Relaxed structures: amorphous SiO2/HfO2 with an oxide layer of 50% Sr and 50% Tc

Each slab has the added oxide between SiO2 below and HfO2 above. Learned potentials melted, quenched and relaxed it. DFT then relaxed only its middle, for up to 12 steps.

A slab (Hf24O114Si24Sr4Tc4), relaxed in r2SCAN:
170
Lattice="10.5 0 0 0 10.5 0 0 0 31" pbc="T T F"
O 9.397 2.346 5.3
O 0.727 4.237 5.333
O 8.346 4.826 5.306
Si 9.644 3.925 5.701
O 1.41 1.772 5.769
O 10.32 10.194 5.79
O 6.551 6.678 5.913
O 3.377 3.662 5.977
Si 10.37 1.303 6.085
Si 1.814 3.294 6.179
O 2.364 9.515 6.294
Si 7.235 5.285 6.423
O 4.699 8.564 6.518
O 6.019 4.172 6.568
Si 0.819 9.331 6.745
O 4.219 6.012 6.838
Si 5.361 7.169 6.905
Si 4.443 4.417 6.961
O 0.429 7.787 7.074
O 9.6 4.135 7.288
Si 3.451 9.07 7.423
O 9.992 1.498 7.667
O 1.483 3.366 7.777
O 7.773 5.666 7.932
O 0.869 9.965 8.245
O 2.749 7.837 8.26
Si 0.24 4.218 8.407
Si 1.226 7.245 8.422
O 5.928 7.349 8.433
O 4.053 10.207 8.425
O 4.112 3.984 8.485
O 0.948 5.666 8.518
Si 10.428 0.563 8.92
Si 7.252 6.706 9.11
O 6.438 10.276 9.361
O 8.073 8.067 9.525
O 9.07 10.441 9.455
O 10.107 3.67 9.803
Si 4.89 10.092 9.821
O 0.812 7.72 9.925
Si 7.8 9.609 9.947
Si 4.054 4.453 10.003
O 0.759 1.365 10.053
O 4.136 6.052 10.143
O 7.03 5.89 10.48
O 4.805 8.631 10.477
O 5.224 3.627 10.721
O 2.616 4.057 10.651
Si 10.441 2.501 10.882
O 4.376 0.632 10.993
Si 4.248 7.299 11.177
Si 1.185 7.49 11.506
O 7.698 9.953 11.545
O 9.39 1.589 11.672
O 2.805 7.661 11.766
O 6.963 2.001 11.898
Si 1.724 4.473 11.923
O 0.993 5.872 11.855
O 0.693 3.233 12.102
Si 5.927 3.213 12.105
Si 6.808 6.081 12.121
Si 8.054 0.893 12.293
O 5.331 6.858 12.296
O 0.398 8.474 12.431
Si 4.261 0.908 12.603
O 6.574 4.545 12.723
O 7.871 6.932 12.867
O 4.786 2.437 12.991
O 2.651 1.246 13.081
O 2.671 4.196 13.267
Sr 0.299 10.453 13.486
O 4.806 10.274 13.569
O 8.387 0.411 13.758
Sr 6.999 8.828 13.972
Tc 2.446 2.695 14.326
O 0.902 2.123 14.747
O 4.421 5.919 14.94
O 3.566 2.191 15.481
O 1.525 9.662 15.648
O 1.944 4.261 15.68
O 7.041 6.577 15.718
Sr 4.03 10.11 15.91
Tc 5.582 5.744 16.147
O 6.342 9.494 16.363
O 9.802 3.736 16.531
O 5.9 4.081 16.532
O 9.576 8.854 16.843
Tc 0.866 4.028 17.064
O 6.895 1.572 17.226
Tc 0.707 9.291 17.162
Si 6.435 0.069 17.597
O 5.054 6.552 17.558
O 1.414 2.701 17.913
O 1.523 8.018 17.895
Sr 7.616 7.612 17.996
O 0.887 5.447 18.088
O 0.866 0.175 18.159
O 4.866 0.155 18.156
Hf 6.54 3.137 18.504
O 7.365 9.858 18.741
O 7.854 4.578 18.789
O 4.966 4.092 19.106
O 6.439 1.603 19.904
O 2.85 1.733 20.036
O 9.765 1.732 20.037
O 9.733 7.009 19.994
O 2.935 6.977 20.092
O 9.932 9.732 20.143
O 2.766 9.762 20.105
Hf 4.48 0.524 20.197
Hf 1.114 5.923 20.195
O 6.417 6.56 20.216
Hf 8.188 0.438 20.357
Hf 1.103 0.435 20.47
O 2.469 4.498 20.523
Hf 4.426 5.453 20.462
Hf 8.311 5.441 20.562
O 10.258 4.557 20.767
O 4.931 9.292 21.223
O 7.892 9.25 21.488
Hf 2.927 8.339 21.581
Hf 9.835 8.317 21.617
Hf 3.08 2.903 21.707
Hf 9.615 2.86 21.717
O 7.954 3.951 21.681
Hf 6.358 7.949 21.72
O 4.583 4.196 21.898
O 1.124 9.469 21.938
O 1.097 1.837 22.046
O 1.08 6.92 21.994
O 4.406 1.4 22.066
O 4.546 6.916 22.141
O 8.31 1.332 22.152
O 8.191 6.831 22.164
O 2.852 2.764 23.777
O 6.352 2.766 23.778
O 9.846 2.768 23.779
O 2.851 8.016 23.789
O 6.353 8.018 23.79
O 9.844 8.02 23.791
O 2.853 0.237 23.974
O 6.354 0.238 23.977
O 9.853 0.24 23.977
O 2.854 5.491 23.98
O 6.355 5.491 23.982
O 9.854 5.493 23.985
Hf 1.103 1.353 24.26
Hf 4.605 1.353 24.26
Hf 8.103 1.356 24.263
Hf 1.103 6.606 24.274
Hf 4.606 6.604 24.274
Hf 8.103 6.609 24.277
Hf 2.854 4.015 25.363
Hf 6.355 4.015 25.365
Hf 9.854 4.017 25.366
Hf 2.853 9.271 25.369
Hf 6.354 9.271 25.372
Hf 9.852 9.273 25.373
O 1.103 2.723 25.731
O 4.603 2.722 25.732
O 8.102 2.723 25.737
O 1.101 7.976 25.744
O 4.602 7.976 25.746
O 1.107 5.163 25.797
O 4.604 5.162 25.796
O 8.105 5.164 25.798
O 8.101 7.977 25.752
O 1.104 10.418 25.791
O 4.602 10.418 25.792
O 8.104 10.42 25.794

A slab (Hf24O114Si24Sr4Tc4), relaxed in r2SCAN:
170
Lattice="10.5 0 0 0 10.5 0 0 0 31" pbc="T T F"
O 6.332 1.3 5.34
O 9.19 0.723 5.361
O 3.861 0.31 5.504
O 1.359 10.039 5.587
O 3.289 8.157 5.767
O 3.444 5.372 5.92
Si 7.74 1.018 6.114
Si 2.856 9.693 6.149
Si 10.483 0.13 6.232
Si 4.929 1.329 6.194
O 4.402 2.863 6.274
Si 3.821 6.833 6.546
O 5.456 6.79 6.563
O 7.414 4.981 6.833
O 1.947 3.514 6.919
Si 3.469 4.04 6.869
O 8.003 7.577 6.929
O 7.447 10.14 6.896
O 0.426 1.409 7.102
O 7.867 2.301 7.101
O 9.841 3.925 7.067
O 9.927 9.384 7.105
Si 6.879 6.454 7.258
Si 0.567 2.962 7.493
Si 8.284 3.799 7.529
Si 8.409 9.022 7.534
O 5.157 0.792 7.728
O 3.045 9.826 7.78
O 3.082 6.84 8.024
O 3.98 4.497 8.374
O 5.314 8.679 8.548
Si 4.472 10.071 8.553
O 6.716 6.516 8.877
O 0.556 2.949 9.111
O 8.104 3.951 9.121
O 8.279 9.181 9.126
Si 3.323 5.744 9.231
Si 5.66 7.472 9.641
O 4.226 0.067 10.056
O 2.167 4.929 10.061
O 4.419 6.562 10.159
Si 1.564 3.417 10.325
O 2.752 2.296 10.473
Si 7.783 3.282 10.511
O 1.413 7.935 10.464
O 8.66 1.919 10.578
O 10.345 10.244 10.637
O 6.209 2.998 10.735
Si 7.991 8.855 10.655
O 6.56 8.095 10.891
Si 3.531 1.037 11.139
Si 0.291 8.715 11.151
O 9.238 7.958 11.252
Si 9.268 0.687 11.4
O 0.715 3.399 11.725
O 8.206 4.344 11.678
O 7.995 10.153 11.662
O 2.489 0.115 11.969
O 4.676 1.504 12.182
Si 5.501 2.912 12.212
O 9.966 1.267 12.743
O 4.647 4.095 12.781
O 0.559 9.009 12.819
Si 0.131 2.726 13.078
Si 1.983 9.719 13.18
O 6.829 2.789 13.294
Si 7.957 4.002 13.255
Sr 8.329 7.433 13.476
O 2.992 8.405 13.493
O 1.415 5.978 13.645
O 9.432 3.567 13.791
O 7.412 5.28 14.059
O 1.279 2.56 14.193
O 2.025 0.065 14.54
Tc 2.401 7.013 14.516
Sr 5.104 4.052 15.053
Si 2.108 1.575 15.178
O 3.725 6.16 15.175
O 9.394 6.332 15.39
O 3.569 2.128 15.512
O 7.749 9.097 15.479
O 1.496 7.667 15.769
O 4.998 9.313 15.77
O 7.697 3.905 16.305
Tc 8.129 5.657 16.347
O 6.708 6.601 16.25
O 6.499 1.014 16.362
Tc 6.48 9.761 16.409
O 1.362 1.361 16.633
Hf 7.643 2.314 17.737
O 8.874 0.581 17.795
Sr 3.88 1.402 17.813
O 8.721 5.952 17.898
O 5.816 3.038 18.117
O 2.243 5.992 18.07
O 6.453 9.335 18.11
Hf 0.149 1.397 18.185
O 9.414 3.123 18.163
O 2.147 3.287 18.381
Tc 2.17 4.779 19.215
Sr 9.198 8.847 19.28
O 0.932 10.36 19.325
O 3.972 4.835 19.696
O 0.392 4.945 19.657
O 3.911 10.071 19.725
O 7.54 2.134 19.835
O 3.889 7.537 19.933
O 7.213 7.563 19.914
O 0.659 7.66 19.873
O 4.124 2.244 19.985
O 0.305 2.264 20.022
O 7.482 4.673 19.972
Hf 5.695 3.536 20.173
Hf 5.565 8.688 20.159
Hf 2.237 8.87 20.216
Hf 9.251 3.646 20.261
O 2.159 5.208 21.174
O 5.993 10.303 21.233
O 9.219 10.438 21.169
Hf 3.901 1.013 21.44
Hf 7.491 6.229 21.408
Hf 0.369 6.437 21.441
Hf 0.553 0.96 21.484
Hf 7.591 0.994 21.539
Hf 3.961 6.199 21.479
O 5.652 5.106 21.591
O 9.295 5.125 21.628
O 2.174 10.212 21.676
O 5.779 2.334 21.912
O 2.223 7.607 21.949
O 5.598 7.647 21.921
O 9.181 7.577 21.907
O 2.238 2.188 21.97
O 9.162 2.424 21.956
O 0.461 1.185 23.577
O 3.958 1.185 23.579
O 7.46 1.185 23.578
O 0.462 6.435 23.582
O 3.959 6.434 23.582
O 7.457 6.436 23.582
O 0.459 3.706 23.77
O 3.959 3.707 23.775
O 7.46 3.707 23.773
O 0.459 8.956 23.773
O 3.962 8.959 23.771
O 7.458 8.957 23.776
Hf 2.209 2.589 24.063
Hf 5.709 2.59 24.063
Hf 9.209 2.589 24.062
Hf 2.21 7.839 24.066
Hf 5.708 7.838 24.069
Hf 9.209 7.839 24.067
Hf 0.46 5.172 25.161
Hf 3.959 5.173 25.164
Hf 7.46 5.173 25.162
Hf 0.46 10.424 25.159
Hf 3.961 10.424 25.16
Hf 7.46 10.422 25.161
O 2.208 1.213 25.535
O 5.71 1.207 25.53
O 9.209 1.209 25.531
O 2.209 6.463 25.538
O 5.706 6.458 25.538
O 9.21 6.46 25.536
O 2.207 4.021 25.589
O 5.71 4.018 25.592
O 9.21 4.019 25.59
O 2.211 9.273 25.588
O 5.709 9.267 25.597
O 9.21 9.269 25.593

A slab (Hf24O114Si24Sr4Tc4), relaxed in r2SCAN:
170
Lattice="10.5 0 0 0 10.5 0 0 0 31" pbc="T T F"
O 3.067 4.83 5.394
O 5.625 4.54 5.514
O 4.667 7.1 5.462
O 2.52 8.545 5.589
O 5.421 1.825 5.774
O 1.335 2.779 5.803
O 0.708 10.421 5.846
Si 4.436 5.567 5.908
O 0.04 7.7 5.923
O 4.965 9.688 5.906
O 9.241 5.176 6.034
Si 4.02 8.399 6.198
O 3.071 0.876 6.295
O 7.597 3.036 6.273
Si 1.106 8.886 6.306
Si 1.522 1.25 6.409
Si 5.995 3.208 6.378
Si 2.011 4.146 6.436
Si 4.64 0.647 6.54
Si 10.241 6.297 6.701
O 1.077 5.396 6.89
Si 8.636 4.002 7.003
O 4.352 5.691 7.528
O 9.753 3.099 7.744
O 2.792 3.655 7.789
O 3.855 8.33 7.828
O 5.402 3.393 7.903
O 1.316 8.785 7.933
O 1.115 1.322 7.954
O 5.012 0.699 8.124
O 9.558 6.74 8.121
O 7.817 4.798 8.16
Si 4.153 4.334 8.387
Si 10.461 2.067 8.762
Si 2.661 8.774 8.85
Si 8.626 5.834 9.089
O 9.578 0.883 9.439
O 3.174 10.104 9.587
Si 4.611 0.365 9.688
O 4.088 4.64 9.94
O 7.601 6.783 9.89
O 0.664 2.898 9.966
O 9.541 5.037 10.135
O 2.189 7.789 10.051
O 5.799 10.003 10.364
O 4.243 1.581 10.73
Si 9.718 0.178 10.909
O 0.32 9.46 11.008
Si 1.175 8.113 11.28
O 8.303 10.065 11.27
Si 4.496 4.994 11.455
Si 7.179 6.655 11.454
Si 0.596 2.749 11.565
O 5.949 5.627 11.591
O 0.321 6.777 11.602
Si 9.844 5.489 11.666
Si 6.76 9.717 11.681
O 10.203 1.414 11.892
O 3.426 6.051 12.043
O 6.736 8.097 11.972
Si 3.729 2.178 12.156
O 2.092 2.536 12.158
O 4.441 3.639 12.306
O 0.022 4.122 12.277
O 8.41 5.956 12.262
O 2.132 8.287 12.614
O 6.343 10.492 12.972
Si 2.887 7 13.211
O 3.894 1.481 13.584
O 4.219 7.513 14.111
O 2.04 6.116 14.239
O 7.959 2.324 14.473
O 9.86 6.602 14.622
O 0.068 1.287 14.803
Sr 5.711 0.766 14.945
Sr 2.224 2.751 14.872
O 4.955 4.848 14.893
Si 0.685 5.973 15.179
Tc 8.982 1.375 15.431
Tc 5.016 6.459 15.378
O 8.227 10.342 15.532
O 0.69 4.372 15.593
O 6.643 6.903 15.604
O 0.963 6.601 16.679
Sr 8.973 7.278 16.689
O 2.015 0.886 16.795
O 4.151 6.551 16.812
O 5.557 9.087 16.92
O 9.008 2.101 17.03
O 2.942 3.852 17.087
O 6.1 2.682 17.151
O 10.33 9.709 17.189
Hf 1.019 4.714 17.643
O 9.373 4.898 17.596
Tc 1.301 10.253 17.829
Hf 7.834 3.706 17.907
O 2.332 8.9 17.977
Hf 4.605 3.657 18.084
O 6.281 5.054 18.078
O 7.176 0.144 18.338
Tc 5.923 9.495 18.548
O 4.456 10.479 18.848
O 0.876 3.13 18.891
O 7.184 8.102 18.999
O 1.611 5.98 19.224
O 4.683 7.813 19.245
O 1.007 0.447 19.435
O 4.292 2.422 19.664
O 4.223 5.022 19.663
Hf 5.857 6.2 19.741
O 8.027 3.23 19.773
O 7.987 6.051 19.899
Hf 2.761 7.738 19.862
O 0.784 8.115 20.357
O 6.078 9.782 20.618
Sr 7.883 0.977 20.663
Hf 1.043 2.711 20.756
Hf 4.396 0.46 20.907
Hf 8.017 7.938 20.928
O 2.826 9.544 20.906
Hf 0.916 5.858 21.114
O 9.24 9.486 21.083
O 10.177 4.186 21.193
O 6.15 4.561 21.21
Hf 8.195 4.672 21.245
Hf 4.329 3.658 21.291
O 2.313 4.197 21.327
Hf 0.695 9.896 21.288
O 10.151 1.418 21.531
O 2.731 1.652 21.615
O 2.677 6.816 21.62
O 6.317 7.154 21.6
O 5.76 1.83 21.66
O 9.523 6.683 21.683
O 0.921 0.246 23.247
O 4.42 0.245 23.248
O 7.921 0.245 23.245
O 0.922 5.496 23.248
O 4.42 5.494 23.25
O 7.92 5.495 23.248
O 0.923 2.773 23.441
O 4.422 2.772 23.442
O 7.921 2.772 23.441
O 0.922 8.023 23.442
O 4.421 8.021 23.445
O 7.922 8.022 23.441
Hf 2.671 1.659 23.732
Hf 6.171 1.659 23.731
Hf 9.672 1.66 23.73
Hf 2.671 6.909 23.734
Hf 6.171 6.908 23.733
Hf 9.672 6.909 23.732
Hf 0.922 4.244 24.831
Hf 4.422 4.244 24.832
Hf 7.922 4.244 24.832
Hf 0.922 9.496 24.832
Hf 4.423 9.495 24.832
Hf 7.922 9.495 24.829
O 2.669 0.29 25.205
O 6.172 0.29 25.204
O 9.67 0.289 25.202
O 2.669 5.539 25.208
O 6.171 5.54 25.207
O 9.671 5.538 25.205
O 2.672 3.097 25.256
O 6.172 3.099 25.256
O 9.671 3.097 25.255
O 2.671 8.348 25.257
O 6.173 8.35 25.255
O 9.672 8.348 25.256

A slab (Hf24O114Si24Sr4Tc4), relaxed in r2SCAN:
170
Lattice="10.5 0 0 0 10.5 0 0 0 31" pbc="T T F"
O 4.816 9.271 5.315
O 5.303 1.534 5.441
O 2.946 6.941 5.538
O 7.318 10.379 5.526
O 1.127 8.597 5.629
O 5.71 4.229 5.742
Si 5.718 0.02 5.888
O 1.994 0.681 5.958
O 5.503 6.865 6.023
Si 4.252 7.87 6.03
O 0.053 6.23 6.105
O 7.854 5.862 6.24
Si 1.434 7.113 6.224
O 9.991 10.393 6.232
Si 5.011 2.874 6.323
O 3.381 3.003 6.289
O 0.699 2.908 6.398
Si 8.499 0.38 6.538
O 8.59 2.023 6.516
Si 6.28 5.552 6.529
Si 1.025 9.971 6.457
Si 2.096 2.129 6.714
Si 9.253 5.872 7.073
Si 9.8 2.844 7.245
O 5.594 0.103 7.511
O 3.852 8.416 7.497
O 9.397 4.352 7.612
O 1.685 7.072 7.843
O 5.571 2.79 7.867
O 1.512 9.627 7.987
O 8.112 10.235 7.981
O 6.005 5.307 8.13
O 2.183 1.842 8.319
O 9.069 6.907 8.336
Si 2.499 8.381 8.379
O 10.091 1.973 8.582
Si 6.66 10.375 8.693
Si 5.738 3.947 9.006
Si 0.981 1.807 9.395
O 6.13 9.051 9.438
O 6.867 1.004 9.845
O 4.365 3.919 9.885
O 2.976 8.25 9.888
Si 9.086 7.027 9.96
O 6.941 3.852 10.113
O 0.914 0.476 10.319
O 1.124 3.083 10.371
O 9.463 5.551 10.524
O 10.335 7.975 10.454
O 7.678 7.511 10.711
Si 6.414 8.557 10.947
O 3.547 5.917 11.253
Si 3.427 7.515 11.254
Si 7.469 0.824 11.351
Si 4.05 4.399 11.412
O 9.078 0.802 11.454
O 4.98 8.025 11.57
Si 0.132 0.467 11.752
Si 6.93 3.752 11.754
O 6.899 9.858 11.841
Si 1.312 3.147 11.979
Si 0.457 7.99 11.985
Si 9.61 5.296 12.121
O 7.016 2.163 12.166
O 2.89 3.538 12.175
O 5.464 4.301 12.232
O 2.081 7.78 12.165
O 0.302 4.283 12.53
O 8.145 4.603 12.472
O 0.218 9.527 12.489
O 0.854 1.688 12.582
O 10.091 6.777 12.724
O 1.918 2.797 14.985
O 8.607 0.683 15.326
O 4.698 2.6 15.281
O 10.497 9.093 15.379
O 4.815 6.165 15.524
O 9.935 4.796 15.789
Tc 3.181 2.659 16.077
Tc 9.72 10.285 16.291
Sr 6.73 1.838 16.633
O 4.403 8.626 16.715
O 0.314 0.908 16.995
O 3.02 1.236 17.011
Tc 4.915 7.036 16.962
O 3.111 4.005 17.204
Tc 9.478 4.822 17.401
O 7.948 3.937 17.524
O 6.573 6.931 17.533
O 8.841 9.572 17.582
O 9.236 6.463 17.858
O 6.248 10.457 17.963
O 3.918 6.255 18.177
O 0.192 3.992 18.29
O 5.539 2.949 18.547
O 8.102 1.599 18.989
Hf 4.054 4.277 19.11
Sr 4.248 0.606 19.155
Hf 7.512 10.156 19.349
Sr 0.571 1.512 19.377
Hf 7.414 6.773 19.524
Hf 7.352 3.311 19.668
O 2.906 2.671 19.781
O 6.055 8.336 19.835
O 5.865 5.21 19.88
O 8.638 8.363 19.893
O 8.504 5.047 19.965
O 2.254 10.226 20.165
O 2.966 4.981 20.643
O 6.183 0.143 20.923
O 9.379 0.061 20.968
O 9.297 2.958 21.05
O 6.111 3.039 21.217
O 7.257 6.772 21.584
O 10.241 6.764 21.624
Hf 2.579 3.266 21.752
Hf 5.868 8.416 21.811
Hf 9.422 8.577 21.757
Hf 9.452 4.932 21.872
Hf 2.408 0 22.044
O 1.131 1.652 21.983
Hf 5.859 5.167 22.032
O 3.789 1.564 22.104
Sr 2.279 6.765 22.136
O 4.73 6.819 22.078
Hf 9.518 1.459 22.348
Hf 5.859 1.422 22.391
O 0.797 4.242 22.541
O 0.753 9.248 22.589
O 4.146 9.387 22.57
O 4.212 4.092 22.709
O 7.7 4.46 22.706
O 7.687 9.092 22.656
O 7.703 1.674 22.96
O 2.456 0.215 24.253
O 5.952 0.212 24.255
O 9.457 0.211 24.259
O 2.459 5.465 24.261
O 5.954 5.462 24.264
O 9.454 5.461 24.264
O 2.451 2.938 24.456
O 5.953 2.937 24.455
O 9.457 2.934 24.455
O 2.453 8.19 24.459
O 5.955 8.184 24.454
O 9.454 8.185 24.45
Hf 0.704 4.05 24.748
Hf 4.203 4.052 24.749
Hf 7.706 4.051 24.746
Hf 0.703 9.301 24.74
Hf 4.205 9.299 24.741
Hf 7.703 9.3 24.74
Hf 2.453 1.462 25.841
Hf 5.952 1.464 25.839
Hf 9.454 1.465 25.842
Hf 2.454 6.715 25.845
Hf 5.955 6.713 25.846
Hf 9.454 6.717 25.843
O 0.712 0.169 26.214
O 4.205 0.169 26.213
O 7.697 0.172 26.211
O 0.71 5.422 26.217
O 4.204 5.418 26.223
O 7.706 5.421 26.219
O 0.702 2.609 26.274
O 4.2 2.609 26.269
O 7.705 2.611 26.266
O 0.7 7.862 26.268
O 4.205 7.859 26.267
O 7.705 7.863 26.267

A slab (Hf24O114Si24Sr4Tc4), relaxed in r2SCAN:
170
Lattice="10.5 0 0 0 10.5 0 0 0 31" pbc="T T F"
O 3.835 1.949 5.405
O 5.42 7.312 5.403
O 4.566 9.791 5.487
O 7.179 9.641 5.565
O 4.214 4.76 5.652
O 2.009 0.063 5.838
O 2.869 7.014 5.942
O 0.617 8.298 5.895
O 9.753 10.49 5.896
Si 3.579 0.453 6.048
O 0.619 5.64 6.031
Si 5.799 8.831 5.969
Si 4.319 6.324 6.147
O 7.817 1.751 6.254
Si 3.627 3.347 6.25
Si 8.202 0.136 6.377
O 2.006 3.444 6.428
Si 0.658 9.84 6.393
O 9.778 3.491 6.538
Si 1.352 7.005 6.491
Si 0.667 4.243 6.861
Si 8.435 2.931 7.238
O 3.978 0.544 7.626
O 4.425 3.103 7.646
O 5.976 8.555 7.562
O 4.625 6.351 7.749
O 7.401 4.099 7.761
O 0.725 9.852 8.002
O 8.092 10.269 7.971
O 1.272 7.04 8.124
O 9.239 6.007 8.377
Si 4.677 1.736 8.484
O 0.771 4.534 8.459
O 8.822 2.155 8.605
Si 5.634 7.336 8.575
O 6.238 1.427 8.808
Si 7.93 5.186 8.875
Si 0.277 6.002 8.938
Si 7.788 0.97 9.02
O 6.863 6.361 9.025
Si 1.145 9.857 9.569
O 2.726 9.507 9.666
O 4.003 2.102 9.917
O 5.024 8.027 9.877
O 0.493 0.733 10.229
O 8.208 4.377 10.278
O 8.26 0.465 10.462
O 4.829 4.703 10.454
O 0.16 6.209 10.515
O 0.542 8.786 10.642
Si 3.831 8.86 10.676
Si 4.01 3.4 10.913
Si 9.67 0.845 11.194
O 2.584 4.039 11.239
O 4.541 10.237 11.23
O 9.502 2.38 11.698
Si 8.702 3.787 11.726
O 8.173 6.975 11.694
Si 9.669 6.424 11.786
Sr 5.78 6.463 11.845
O 3.504 7.815 11.827
O 4.751 2.894 12.32
Si 0.492 9.015 12.269
O 9.777 10.2 12.385
O 6.564 1.002 12.503
O 9.595 4.92 12.464
O 7.331 3.571 12.612
Si 5.434 10.324 12.552
O 10.379 7.554 12.78
O 5.983 8.895 12.931
Si 6.163 2.518 12.957
O 1.65 9.46 13.216
Sr 8.122 8.443 13.649
O 4.469 0.267 13.872
Sr 3.437 8.323 14.083
O 5.921 2.382 14.587
O 6.295 6.811 14.585
O 3.173 4.496 14.813
Si 4.976 1.179 15.116
O 1.532 6.626 15.057
O 1.068 2.947 15.499
O 9.35 7.254 15.572
O 3.614 1.851 15.795
Tc 2.633 3.355 15.901
Tc 0.314 6.696 16.235
O 5.574 0.254 16.259
Hf 6.121 6.652 16.431
O 5.268 4.928 16.933
O 0.09 5.095 16.929
O 4.703 7.994 16.947
O 0.873 7.793 17.404
O 2.669 3.988 17.521
O 7.279 7.961 17.514
O 10.376 0.761 17.744
O 7.719 0.267 17.751
O 7.865 4.296 17.758
Hf 5.847 9.498 17.766
O 2.514 1.327 18.578
Hf 6.056 4.253 18.563
Hf 9.563 4.334 18.656
Tc 9.079 0.549 18.764
Sr 2.981 7.503 18.878
O 5.842 2.397 19.14
O 9.398 6.24 19.181
O 9.424 9.256 19.218
O 4.318 9.857 19.16
O 8.797 2.256 19.287
O 0.672 3.007 19.266
O 1.406 5.729 19.537
O 6.607 6.076 19.451
O 6.733 9.268 19.604
Hf 2.43 3.997 19.717
O 4.223 5.043 19.703
Hf 7.96 7.629 19.667
O 1.739 9.455 19.709
Tc 2.8 0.464 19.98
O 3.471 2.502 20.552
O 9.548 0.586 20.742
O 9.415 4.268 20.803
O 4.253 7.646 20.909
Hf 0.108 6.049 21.04
Hf 0.172 9.291 21.037
Hf 5.4 2.192 21.066
Hf 10.356 2.504 21.062
Hf 5.396 6.011 21.098
Hf 5.382 9.335 21.075
O 9.36 7.714 21.21
O 4.025 0.357 21.418
O 1.428 0.777 21.412
O 6.223 4.068 21.461
O 6.746 7.594 21.531
O 6.571 0.619 21.572
O 1.407 4.076 21.552
O 1.353 7.628 21.572
O 0.198 2.368 23.188
O 5.443 2.384 23.187
O 0.202 5.871 23.189
O 5.447 5.874 23.187
O 0.195 9.377 23.183
O 5.445 9.371 23.18
O 2.722 2.378 23.386
O 7.972 2.377 23.382
O 2.725 5.875 23.383
O 7.977 5.872 23.376
O 2.722 9.376 23.375
O 7.969 9.373 23.386
Hf 1.607 0.625 23.669
Hf 6.859 0.626 23.668
Hf 1.609 4.126 23.674
Hf 6.856 4.126 23.672
Hf 1.609 7.626 23.666
Hf 6.858 7.621 23.668
Hf 4.193 2.377 24.773
Hf 9.443 2.373 24.77
Hf 4.194 5.876 24.772
Hf 9.442 5.872 24.77
Hf 4.193 9.375 24.763
Hf 9.445 9.373 24.768
O 0.236 0.621 25.142
O 5.485 0.627 25.135
O 0.236 4.121 25.144
O 5.487 4.129 25.147
O 0.236 7.628 25.136
O 5.487 7.626 25.139
O 3.046 0.624 25.194
O 8.296 0.626 25.196
O 3.045 4.129 25.203
O 8.295 4.126 25.198
O 3.046 7.63 25.193
O 8.296 7.619 25.196
